Relaxed crystal structures

LaBN (Cmcm), relaxed in r2SCAN:
{"group": "Cmcm", "cell": {"a": 3.912, "b": 12.575, "c": 3.492}, "sites": [["La", "4c", 0, 0.1418, 0.25], ["B", "4c", 0, 0.4618, 0.25], ["N", "4c", 0, 0.3458, 0.25]]}

LaCrN3 (C2/c), relaxed in r2SCAN:
{"group": "C2/c", "cell": {"a": 10.165, "b": 10.21, "c": 5.955, "beta": 106.14}, "sites": [["La", "4e", 0, 0.3362, 0.25], ["La", "4e", 0, 0.9026, 0.25], ["Cr", "8f", 0.286, 0.0868, 0.2418], ["N", "8f", 0.1167, 0.1141, 0.1626], ["N", "8f", 0.3665, 0.2223, 0.3405], ["N", "8f", 0.3381, 0.022, -0.0121]]}

LaB2N3 (P6/mmm), relaxed in r2SCAN:
{"group": "P6/mmm", "cell": {"a": 4.886, "c": 3.303}, "sites": [["La", "1b", 0, 0, 0.5], ["B", "2c", "1/3", "2/3", 0], ["N", "3f", 0.5, 0, 0]]}

LaB2N3 (P63/mcm), relaxed in r2SCAN:
{"group": "P6_3/mcm", "cell": {"a": 4.706, "c": 7.237}, "sites": [["La", "2b", 0, 0, 0], ["B", "4c", "1/3", "2/3", 0.25], ["N", "6g", 0.386, 0, 0.25]]}

LaB2N3 (Cmc21), relaxed in r2SCAN:
{"group": "Cmc2_1", "cell": {"a": 3.746, "b": 17.974, "c": 4.409}, "sites": [["La", "4a", 0, 0.6793, 0.82], ["B", "4a", 0, 0.1092, 0.2946], ["B", "4a", 0, 0.032, 0.8032], ["N", "4a", 0, 0.0997, 0.9694], ["N", "4a", 0, 0.1862, 0.3962], ["N", "4a", 0, 0.0383, 0.4716]]}

LaB2N3 (Cm), relaxed in r2SCAN:
{"group": "Cm", "cell": {"a": 26.467, "b": 3.695, "c": 4.499, "beta": 99.75}, "sites": [["La", "2a", 0.3773, 0, 0.197], ["La", "2a", 0.6273, 0, 0.9433], ["La", "2a", 0.7792, 0, 0.6016], ["B", "2a", 0.9249, 0, 0.727], ["B", "2a", 0.9778, 0, 0.2904], ["B", "2a", 0.0222, 0, 0.8359], ["B", "2a", 0.0732, 0, 0.3721], ["B", "2a", 0.1768, 0, 0.4893], ["B", "2a", 0.2324, 0, 0.0491], ["N", "2a", 0.8719, 0, 0.7753], ["N", "2a", 0.9316, 0, 0.4125], ["N", "2a", 0.9735, 0, 0.9556], ["N", "2a", 0.026, 0, 0.5078], ["N", "2a", 0.0686, 0, 0.0499], ["N", "2a", 0.1245, 0, 0.5548], ["N", "2a", 0.1862, 0, 0.1851], ["N", "2a", 0.2222, 0, 0.7203], ["N", "2a", 0.286, 0, 0.1909]]}

LaB2N3 (P21), relaxed in r2SCAN:
{"group": "P2_1", "cell": {"a": 3.746, "b": 4.407, "c": 9.247, "beta": 103.95}, "sites": [["La", "2a", 0.6668, 0.82, 0.3584], ["B", "2a", 0.0895, 0.2947, 0.218], ["B", "2a", 0.0188, 0.8036, 0.0636], ["N", "2a", 0.069, 0.9697, 0.1987], ["N", "2a", 0.1708, 0.3964, 0.3722], ["N", "2a", 0.0349, 0.472, 0.0766]]}

LaB2N3 (Cm), relaxed in r2SCAN:
{"group": "Cm", "cell": {"a": 4.706, "b": 8.077, "c": 3.617, "beta": 97.03}, "sites": [["La", "2a", 0, 0, 0], ["B", "4b", 0.0004, 0.3332, 0.4987], ["N", "2a", 0.3945, 0, 0.5615], ["N", "4b", 0.3037, 0.307, 0.4666]]}
